Relaxed point defects in Ba2ZnO3 (C2/c)

Each is one defect in a periodic cell, named by the atoms that it adds and removes. Nearby atoms may have rearranged, and its site needn't be the most stable one. Unless it was free, the lattice is the bulk crystal's, which may come from another functional.

One interstitial P atom (Ba24O36PZn12, charge +5), loosely relaxed in r2SCAN:
73
Lattice="-8.7738 -5.6872 -0.0266 -8.7738 5.6872 -0.0266 0.7608 0 -12.5618" pbc="T T T"
O -9.588 -1.2 -12.093
O -6.614 4.557 -12.143
Ba -12.443 -1.157 -11.603
Ba -9.276 4.446 -11.634
Ba -6.869 -1.383 -11.283
O -6.276 -3.808 -10.871
O -9.028 1.858 -10.939
O -3.454 1.924 -10.87
Ba -12.472 2.33 -10.677
Ba -9.597 -3.428 -10.585
Ba -6.451 2.275 -10.599
Zn -15.316 -0.027 -10.507
Zn -9.547 0.007 -10.5
Zn -3.623 0.165 -10.253
O -2.376 -1.089 -9.614
O -5.352 -0.175 -9.528
O -11.193 0.162 -9.494
O -14.079 -1.118 -9.41
O 0.544 0.005 -9.414
O -8.361 -1.068 -9.285
Zn -12.803 0.016 -8.397
Zn -1.113 0.019 -8.363
Zn -6.945 -0.031 -8.333
Ba -9.817 2.338 -8.296
Ba -6.933 -3.409 -8.219
O -10.238 -3.773 -7.962
O -13.107 1.936 -8.03
O -7.154 1.892 -8.011
Ba -4.062 2.394 -8.05
Ba -3.991 -1.205 -7.269
Ba -6.99 4.49 -7.271
Ba -9.858 -1.187 -7.202
O -6.71 -1.169 -6.763
O -12.57 -1.112 -6.753
O -9.815 4.632 -6.776
O -10.073 1.195 -5.962
O -7.093 -4.63 -5.874
O -4.313 1.119 -5.763
Ba -12.806 1.146 -5.508
Ba -6.994 1.195 -5.497
Ba -9.758 -4.438 -5.371
Ba -6.611 -2.503 -4.597
O -3.844 -1.894 -4.635
O -6.714 3.716 -4.616
Ba -9.815 3.461 -4.454
Ba -12.927 -2.325 -4.392
O -9.08 -1.574 -4.321
Zn -15.686 -0.058 -4.251
Zn -3.848 -0.019 -4.3
Zn -10.14 0.238 -4.343
O -17.312 0.024 -3.163
O -14.38 0.988 -3.187
O -2.713 1.023 -3.158
O -8.712 1.335 -3.21
Zn -8.17 -0.419 -3.098
O -11.52 -0.104 -3.128
O -5.896 -0.17 -2.727
Ba -4.035 -2.634 -2.126
Zn -13.172 -0.109 -2.056
Zn -1.378 -0.047 -2.04
Ba -7.274 3.293 -1.961
Ba -10.347 -2.34 -1.912
O -13.348 -2.032 -1.697
O -10.405 3.734 -1.665
O -7.587 -1.54 -1.537
P -6.438 -0.486 -1.303
Ba -7.253 -4.534 -0.926
Ba -10.207 1.124 -0.883
Ba -4.035 1.29 -0.856
O -6.998 0.762 -0.607
O -10.129 -4.571 -0.455
O -12.973 1.058 -0.463
O -5.354 -1.121 -0.408

One interstitial P atom (Ba24O36PZn12, charge -2, atomic moments summing to 0.5 μB), loosely relaxed in r2SCAN:
73
Lattice="-8.7738 -5.6872 -0.0266 -8.7738 5.6872 -0.0266 0.7608 0 -12.5618" pbc="T T T"
O -9.586 -1.089 -12.151
O -6.802 4.6 -12.165
O -3.816 -1.283 -12.133
O -4.519 2.432 -11.934
Ba -6.532 -1.177 -11.685
Ba -9.6 4.553 -11.658
Ba -12.333 -0.991 -11.64
O -9.287 1.975 -10.956
O -6.369 -3.787 -10.917
P -3.426 1.851 -10.725
Ba -6.681 2.417 -10.667
Ba -9.199 -3.319 -10.633
Zn -9.459 0.062 -10.559
Ba -12.485 2.289 -10.6
Zn -15.389 -0.002 -10.549
Zn -3.694 -0.312 -10.316
O -8.17 -0.942 -9.462
O -8.261 5.495 -9.461
O -2.305 -1.437 -9.393
O -14.065 -0.941 -9.406
O -11.063 0.108 -9.397
O -5.282 -0.956 -9.322
Zn -6.761 -0.074 -8.362
Zn -1.186 0.082 -8.413
Zn -12.709 0.011 -8.327
Ba -9.739 2.31 -8.25
Ba -6.784 -3.292 -8.198
O -6.915 1.855 -7.998
O -9.685 -3.673 -7.861
O -12.984 1.899 -7.886
Ba -4.113 2.392 -7.901
Ba -9.756 -1.162 -7.271
Ba -6.977 4.555 -7.256
Ba -3.825 -1.245 -7.141
O -12.478 -1.073 -6.696
O -6.807 -1.133 -6.668
O -9.688 4.576 -6.75
O -9.886 1.157 -5.871
O -6.961 -4.607 -5.825
O -4.102 1.056 -5.751
Ba -9.723 -4.526 -5.387
Ba -12.717 1.182 -5.342
Ba -6.868 1.166 -5.34
O -9.554 -1.933 -4.594
O -6.522 3.704 -4.644
O -3.662 -1.974 -4.537
Ba -6.922 -2.363 -4.378
Ba -12.657 -2.342 -4.385
Zn -15.594 -0.094 -4.252
Zn -9.788 -0.006 -4.278
Ba -9.775 3.343 -4.329
Zn -3.936 -0.07 -4.174
O -11.42 0.101 -3.189
O -14.383 1.058 -3.19
O -8.513 1.096 -3.219
O -2.607 1.054 -3.199
O -8.462 5.534 -3.153
O -5.63 -0.032 -3.129
Zn -7.335 -0.057 -2.108
Zn -13.075 -0.005 -2.131
Zn -1.338 -0.028 -2.082
Ba -4.378 -2.394 -1.923
Ba -10.22 -2.299 -1.906
O -13.218 -1.927 -1.855
O -7.567 -1.984 -1.758
Ba -7.023 3.259 -1.791
O -10.563 3.789 -1.722
Ba -7.269 -4.532 -0.971
Ba -4.208 0.99 -1.042
Ba -10.176 1.244 -0.991
O -9.978 -4.534 -0.538
O -7.513 1.02 -0.49
O -13.046 1.142 -0.528

One interstitial P atom (Ba24O36PZn12, atomic moments summing to 0.6 μB), loosely relaxed in r2SCAN:
73
Lattice="-8.7738 -5.6872 -0.0266 -8.7738 5.6872 -0.0266 0.7608 0 -12.5618" pbc="T T T"
O -9.859 -1.054 -12.146
O -3.707 -1.131 -12.102
O -6.684 4.527 -12.098
Ba -12.404 -1.205 -11.652
Ba -9.453 4.495 -11.655
Ba -6.353 -1.068 -11.446
O -6.14 -3.782 -10.855
Ba -9.356 -3.311 -10.862
O -9.185 1.935 -10.914
O -3.271 1.946 -10.911
Ba -12.331 2.296 -10.699
Ba -6.566 2.375 -10.64
Zn -15.272 0.007 -10.526
Zn -9.493 0.024 -10.546
Zn -3.506 0.046 -10.5
O -8.141 -1.013 -9.496
O -16.932 -0.007 -9.494
O -14.012 -1.087 -9.443
O -2.29 -1.07 -9.429
O -11.097 0.044 -9.401
O -5.164 0.112 -9.378
Zn -12.767 0.037 -8.37
Zn -6.877 0.065 -8.381
Zn -1.028 0.066 -8.369
Ba -6.907 -3.379 -8.293
Ba -3.888 2.361 -8.266
Ba -9.82 2.354 -8.244
O -10.041 -3.709 -8.032
O -13.043 1.954 -7.993
O -7.219 1.955 -7.998
Ba -9.784 -1.166 -7.289
Ba -3.929 -1.16 -7.276
Ba -6.907 4.506 -7.276
O -12.596 -1.115 -6.766
O -6.747 -1.115 -6.833
O -9.699 4.609 -6.773
O -7.082 -4.589 -5.924
O -9.93 1.124 -5.882
O -4.159 1.144 -5.896
Ba -9.818 -4.457 -5.378
Ba -12.655 1.16 -5.4
Ba -6.95 1.188 -5.417
O -3.747 -1.924 -4.654
O -6.656 3.745 -4.675
Ba -6.739 -2.378 -4.63
O -9.463 -1.899 -4.634
Ba -12.865 -2.336 -4.496
Ba -9.829 3.404 -4.429
Zn -15.683 -0.016 -4.32
Zn -4.02 -0.001 -4.282
Zn -9.756 -0.001 -4.238
O -14.327 0.974 -3.283
O -17.318 -0.017 -3.206
O -11.412 0.024 -3.178
O -5.67 0.009 -3.192
O -2.73 1.044 -3.214
O -8.56 1.299 -3.234
Zn -13.07 -0.033 -2.131
Zn -1.437 -0.022 -2.095
Zn -7.318 0.275 -2.139
Ba -10.558 -2.371 -2.01
Ba -4.225 -2.373 -1.978
Ba -7.29 3.402 -1.984
O -13.393 -1.945 -1.76
P -7.487 -1.92 -1.788
O -10.422 3.73 -1.743
Ba -15.893 0.957 -0.972
Ba -10.157 1.157 -0.959
Ba -4.369 1.13 -0.949
O -8.386 -2.555 -0.631
O -1.581 1.02 -0.461
O -13.015 1.117 -0.522
O -7.13 1.245 -0.446

One interstitial P atom (Ba24O36PZn12, charge +2, atomic moments summing to 0.7 μB), loosely relaxed in r2SCAN:
73
Lattice="-8.7738 -5.6872 -0.0266 -8.7738 5.6872 -0.0266 0.7608 0 -12.5618" pbc="T T T"
O -9.736 -1.157 -12.086
O -3.823 -1.181 -12.112
O -6.7 4.545 -12.064
Ba -12.48 -1.188 -11.584
Ba -6.555 -1.199 -11.611
Ba -9.474 4.492 -11.618
O -6.253 -3.757 -10.931
O -9.215 1.911 -10.886
O -3.358 1.905 -10.917
Ba -12.404 2.296 -10.679
Ba -9.506 -3.388 -10.645
Ba -6.576 2.331 -10.634
Zn -15.342 0.022 -10.515
Zn -9.505 -0.002 -10.514
Zn -3.627 -0.012 -10.503
O -8.201 -1.106 -9.491
O -5.313 -0.053 -9.497
O -8.215 -5.649 -9.427
O -2.346 -1.07 -9.427
O -14.062 -1.048 -9.417
O -11.095 -0.008 -9.359
Zn -6.945 0.01 -8.409
Ba -6.883 -3.372 -8.283
Zn -12.78 0.001 -8.343
Zn -1.092 0.05 -8.335
Ba -9.852 2.343 -8.233
Ba -4.005 2.324 -8.213
O -10.146 -3.723 -7.972
O -7.251 1.92 -8.025
O -13.035 1.919 -7.949
Ba -9.816 -1.195 -7.346
Ba -3.964 -1.176 -7.295
Ba -6.974 4.506 -7.271
O -6.849 -1.133 -6.816
O -12.577 -1.176 -6.738
O -9.772 4.644 -6.732
O -7.166 -4.58 -5.914
O -4.144 1.102 -5.889
O -9.913 0.999 -5.832
Ba -7.029 1.169 -5.454
Ba -9.825 -4.445 -5.358
Ba -12.612 1.067 -5.407
Ba -6.398 -2.446 -4.683
O -6.755 3.755 -4.679
O -3.763 -1.943 -4.621
Ba -13.039 -2.404 -4.437
Ba -9.87 3.483 -4.39
Zn -15.732 -0.006 -4.313
Zn -4.001 -0.014 -4.269
Zn -9.851 0.192 -4.086
O -8.864 -1.776 -3.746
O -14.333 0.937 -3.286
O -11.466 -0.248 -3.195
O 0.166 0.002 -3.173
O -5.69 0.174 -3.247
O -8.645 1.454 -3.198
O -2.765 1.012 -3.135
P -8.266 -1.519 -2.286
Zn -7.252 0.507 -2.236
Zn -13.149 -0.051 -2.098
O -6.967 -2.329 -2.024
Zn -1.457 -0.014 -2.035
Ba -4.245 -2.405 -1.89
Ba -7.371 3.518 -1.926
Ba -10.928 -2.495 -1.697
O -13.511 -1.951 -1.663
O -10.456 3.757 -1.664
Ba -7.334 -4.629 -0.923
Ba -4.526 1.048 -0.886
Ba -10.199 1.134 -0.897
O -12.954 1.081 -0.499
O -7.168 1.182 -0.451
O -10.03 -4.609 -0.429

One interstitial P atom (Ba24O36PZn12, charge +4, atomic moments summing to 0.5 μB), loosely relaxed in r2SCAN:
73
Lattice="-8.7738 -5.6872 -0.0266 -8.7738 5.6872 -0.0266 0.7608 0 -12.5618" pbc="T T T"
O -9.559 -1.203 -12.073
O -6.586 4.591 -12.15
Ba -12.411 -1.181 -11.594
Ba -9.3 4.45 -11.565
Ba -6.734 -1.315 -11.279
O -6.252 -3.774 -10.87
O -8.994 1.851 -10.931
O -3.391 1.949 -10.782
Ba -12.432 2.321 -10.674
Ba -9.556 -3.427 -10.582
Ba -6.429 2.301 -10.571
Zn -15.284 -0.006 -10.508
Zn -9.503 -0.003 -10.483
Zn -3.568 0 -10.427
O -11.144 0.153 -9.463
O -14.05 -1.132 -9.429
O -2.301 -1.096 -9.383
O -5.289 -0.072 -9.441
O -16.946 0.012 -9.438
O -8.289 -1.076 -9.3
Zn -12.78 -0.008 -8.406
Zn -6.917 -0.012 -8.313
Zn -1.061 0.041 -8.299
Ba -9.801 2.376 -8.288
Ba -6.961 -3.398 -8.217
O -13.131 1.916 -8.052
Ba -3.976 2.325 -8.105
O -7.16 1.916 -7.999
O -10.132 -3.735 -7.912
Ba -3.99 -1.205 -7.277
Ba -6.936 4.491 -7.254
Ba -9.853 -1.157 -7.223
O -12.587 -1.123 -6.753
O -6.735 -1.15 -6.723
O -9.693 4.666 -6.697
O -10.146 1.24 -5.985
O -7.049 -4.622 -5.854
O -4.279 1.113 -5.754
Ba -12.892 1.155 -5.55
Ba -6.969 1.235 -5.482
Ba -9.756 -4.414 -5.329
Ba -6.643 -2.49 -4.56
O -3.874 -1.922 -4.627
O -6.681 3.728 -4.576
Ba -12.896 -2.332 -4.393
O -9.236 -1.639 -4.428
Zn -10.277 0.292 -4.394
Ba -9.823 3.488 -4.446
Zn -3.871 -0.046 -4.291
Zn -15.685 -0.051 -4.23
O -8.773 1.359 -3.265
Zn -8.376 -0.437 -3.248
O -14.384 0.994 -3.15
O -8.537 -5.622 -3.124
O -11.535 -0.091 -3.09
O -2.753 0.95 -3.099
O -6.095 -0.131 -2.92
Ba -12.715 3.004 -2.15
Zn -13.19 -0.127 -2.024
Zn -1.363 -0.054 -1.997
Ba -10.433 -2.374 -1.866
Ba -7.286 3.304 -1.941
O -13.337 -2.058 -1.666
O -7.807 -1.465 -1.651
O -10.317 3.723 -1.622
P -6.581 -0.49 -1.491
Ba -7.259 -4.496 -0.909
Ba -10.142 1.101 -0.867
Ba -4.097 1.171 -0.78
O -5.518 -1.254 -0.71
O -7.012 0.757 -0.698
O -10.103 -4.567 -0.431
O -12.937 1.045 -0.444
